Relaxed structures: I-4 Cu2ZnSnSe4(100) on F-43m BeSe(100)

2 cells of Cu2ZnSnSe4(100) on 10 of BeSe(100), with [010] along [02-1]; the film is strained by +1.7% and +1.5% in the plane and −2.1% along its normal. The learned potential PET-MAD placed the film on the substrate, for up to three pairs of terminations. DFT then relaxed up to 6 Å on each side of the interface, with the rest of the substrate held and the rest of the film rigid, and the same atoms of each slab alone.

The interface (Be70Cu32Se134Sn16Zn16), relaxed in r2SCAN+rVV10:
268
Lattice="-3.6455 10.9365 0 -10.9365 -3.6455 0 0 0 53.76" pbc="T T F"
Be -9.101 -1.821 6.665
Se -5.467 -0.166 6.74
Se -9.114 0.169 6.74
Se -1.823 0.169 6.74
Be -12.747 1.825 6.665
Be -5.456 1.825 6.665
Se -9.112 3.479 6.74
Se -1.821 3.479 6.74
Se -12.759 3.814 6.74
Se -5.468 3.814 6.74
Be -9.101 5.47 6.665
Se -12.758 7.125 6.74
Se -5.467 7.125 6.74
Se -9.114 7.46 6.74
Be -5.456 9.116 6.665
Be -10.935 -3.645 8.076
Be -10.936 -0.004 8.079
Be -7.29 0 8.076
Be -3.645 -0.004 8.079
Be -10.935 3.646 8.076
Be -7.29 3.641 8.079
Be -3.644 3.646 8.076
Be -10.936 7.287 8.079
Be -7.29 7.291 8.076
Be -3.645 7.287 8.079
Se -10.93 -1.826 9.386
Se -7.296 -1.824 9.382
Se -10.942 1.822 9.382
Se -7.284 1.82 9.386
Se -3.651 1.822 9.382
Se -10.93 5.465 9.386
Se -7.296 5.467 9.382
Se -3.639 5.465 9.386
Se -7.284 9.111 9.386
Se -3.651 9.113 9.382
Be -9.113 -1.823 10.671
Be -5.468 -1.822 10.661
Be -9.114 1.823 10.661
Be -5.468 1.823 10.671
Be -1.823 1.823 10.661
Be -12.759 5.469 10.661
Be -9.113 5.468 10.671
Be -5.468 5.469 10.661
Be -1.822 5.468 10.671
Be -5.468 9.114 10.671
Se -9.114 0 11.945
Se -5.468 0 11.945
Se -1.823 0 11.945
Se -12.759 3.646 11.945
Se -9.114 3.645 11.945
Se -5.468 3.646 11.945
Se -1.823 3.646 11.945
Se -12.759 7.291 11.945
Se -9.114 7.291 11.945
Se -5.468 7.291 11.945
Be -10.937 0 13.234
Be -7.291 0 13.234
Be -3.646 0 13.234
Be 0 0 13.234
Be -10.937 3.646 13.234
Be -7.291 3.646 13.234
Be -3.646 3.646 13.234
Be -10.937 7.291 13.234
Be -7.291 7.291 13.234
Be -3.646 7.291 13.234
Se -10.937 -1.823 14.523
Se -7.291 -1.823 14.523
Se -10.937 1.823 14.523
Se -7.291 1.823 14.523
Se -3.646 1.823 14.523
Se -10.937 5.468 14.523
Se -7.291 5.468 14.523
Se -3.646 5.468 14.523
Se -7.291 9.114 14.523
Se -3.646 9.114 14.523
Be -9.114 -1.823 15.812
Be -5.468 -1.823 15.812
Be -9.114 1.823 15.812
Be -5.468 1.823 15.812
Be -1.823 1.823 15.812
Be -12.759 5.468 15.812
Be -9.114 5.468 15.812
Be -5.468 5.468 15.812
Be -1.823 5.468 15.812
Be -5.468 9.114 15.812
Se -9.114 0 17.101
Se -5.468 0 17.101
Se -1.823 0 17.101
Se -12.759 3.646 17.101
Se -9.114 3.645 17.101
Se -5.468 3.646 17.101
Se -1.823 3.646 17.101
Se -12.759 7.291 17.101
Se -9.114 7.291 17.101
Se -5.468 7.291 17.101
Be -10.936 -3.642 18.405
Be -10.942 0.012 18.416
Be -7.291 0.001 18.381
Be -3.637 0.026 18.376
Be -10.947 3.627 18.4
Be -7.289 3.629 18.364
Be -3.638 3.661 18.396
Be -10.944 7.269 18.387
Be -7.289 7.274 18.372
Be -3.638 7.287 18.412
Se -7.281 -1.833 19.62
Se -7.284 5.426 19.648
Se -7.283 9.116 19.595
Se -10.908 -1.817 19.686
Se -10.986 1.833 19.718
Se -7.299 1.84 19.662
Se -3.614 1.845 19.67
Se -10.975 5.441 19.674
Se -3.632 5.464 19.709
Se -3.638 9.113 19.685
Be -5.446 1.832 20.946
Be -9.138 5.396 20.921
Be -9.085 9.1 20.879
Be -5.506 9.071 20.924
Be -9.056 -1.796 20.981
Be -9.154 1.825 20.978
Be -1.775 1.884 21.007
Be -5.458 5.428 20.981
Be -12.775 5.447 21.063
Be -1.859 5.487 21.125
Se -5.541 -0.027 22.141
Se -8.978 7.243 22.091
Se -8.918 0.033 22.236
Se -1.815 -0.034 22.17
Se -5.663 7.26 22.223
Se -9.33 3.643 22.347
Se -12.677 7.32 22.277
Be -7.323 3.61 22.356
Se -5.311 3.619 22.36
Se -1.784 3.638 22.405
Se -12.929 3.688 22.445
Be -3.686 0.17 23.121
Be -10.757 -0.375 23.162
Be -10.773 7.58 23.19
Be -3.911 7.849 23.296
Se -4.119 9.439 24.772
Se -10.674 -1.615 24.93
Se -10.26 8.609 24.961
Se -3.816 0.844 25.115
Sn -6.493 0.97 25.53
Sn -1.835 3.101 26.081
Zn -8.613 -1.964 26.225
Zn -2.306 -0.729 26.179
Cu -8.977 7.249 26.329
Cu -2.937 8.691 26.596
Cu -3.955 4.425 26.871
Cu -10.077 3.136 27.068
Se -8.97 5.082 27.354
Se -7.342 8.571 27.445
Se -5.57 2.911 27.48
Se -3.498 6.619 27.494
Se -10.955 1.141 27.577
Se -12.818 6.863 27.57
Se -7.327 -0.465 27.739
Se -1.806 1.09 27.87
Cu -3.715 2.17 28.845
Cu -5.46 -1.457 28.867
Cu -9.098 0.511 28.946
Zn -7.174 4.038 28.851
Sn -10.906 5.845 28.945
Sn -5.453 7.637 28.931
Zn -12.623 2.124 28.986
Cu -10.825 -3.221 29.056
Se -4.498 0.308 30.231
Se -9.887 -1.401 30.263
Se -8.27 2.305 30.295
Se -2.843 3.992 30.278
Se -11.866 3.944 30.44
Se -6.398 5.766 30.44
Se -9.931 7.745 30.393
Se -4.463 9.568 30.393
Zn -8.184 -2.362 31.721
Sn -11.825 -0.546 31.727
Zn -2.716 -0.539 31.721
Sn -6.357 1.277 31.727
Cu -10.007 3.098 31.719
Cu -13.653 4.929 31.73
Cu -4.539 4.92 31.719
Cu -8.185 6.752 31.73
Se -9.031 4.882 33.009
Se -3.563 6.705 33.009
Se -12.841 6.774 33.062
Se -7.373 8.597 33.062
Se -7.309 -0.613 33.219
Se -1.841 1.209 33.219
Se -10.843 1.366 33.171
Se -5.374 3.189 33.171
Cu -10.919 -3.282 34.498
Cu -5.451 -1.459 34.498
Cu -9.096 0.372 34.509
Zn -12.741 2.195 34.5
Cu -3.628 2.195 34.509
Zn -7.273 4.018 34.5
Sn -10.914 5.833 34.506
Sn -5.446 7.656 34.506
Se -9.942 -1.498 35.788
Se -4.474 0.325 35.788
Se -8.284 2.217 35.841
Se -2.816 4.04 35.841
Se -11.866 3.944 35.998
Se -6.398 5.766 35.998
Se -9.931 7.745 35.95
Se -4.463 9.568 35.95
Zn -8.184 -2.362 37.279
Sn -11.825 -0.546 37.284
Zn -2.716 -0.539 37.279
Sn -6.357 1.277 37.284
Cu -10.007 3.098 37.277
Cu -13.653 4.929 37.288
Cu -4.539 4.92 37.277
Cu -8.185 6.752 37.288
Se -9.031 4.882 38.566
Se -3.563 6.705 38.566
Se -12.841 6.774 38.62
Se -7.373 8.597 38.62
Se -10.843 1.366 38.729
Se -5.374 3.189 38.729
Se -7.309 -0.613 38.776
Se -1.841 1.209 38.776
Cu -10.919 -3.282 40.055
Cu -5.451 -1.459 40.055
Cu -9.096 0.372 40.066
Zn -12.741 2.195 40.057
Cu -3.628 2.195 40.066
Zn -7.273 4.018 40.057
Sn -10.914 5.833 40.063
Sn -5.446 7.656 40.063
Se -9.942 -1.498 41.345
Se -4.474 0.325 41.345
Se -8.284 2.217 41.398
Se -2.816 4.04 41.398
Se -9.931 7.745 41.508
Se -4.463 9.568 41.508
Se -11.866 3.944 41.555
Se -6.398 5.766 41.555
Sn -11.831 -0.55 42.801
Sn -6.363 1.273 42.801
Cu -13.623 4.974 42.832
Cu -8.155 6.797 42.832
Zn -8.23 -2.442 42.87
Zn -2.762 -0.619 42.87
Cu -10.006 3.095 42.896
Cu -4.537 4.918 42.896
Se -9.026 4.967 44.083
Se -3.558 6.79 44.083
Se -10.946 1.315 44.277
Se -5.477 3.138 44.277
Se -12.591 6.629 44.267
Se -7.123 8.452 44.267
Se -7.461 -0.523 44.371
Se -1.993 1.299 44.371
Cu -10.932 -3.359 44.738
Cu -5.464 -1.536 44.738
Cu -8.864 1.139 45.388
Cu -3.396 2.961 45.388
Zn -12.822 2.247 45.608
Zn -7.354 4.07 45.608
Sn -10.451 6.145 45.976
Sn -4.983 7.967 45.976
Se -11.105 3.647 46.99
Se -5.637 5.47 46.99
Se -8.863 2.684 47.109
Se -3.395 4.507 47.109
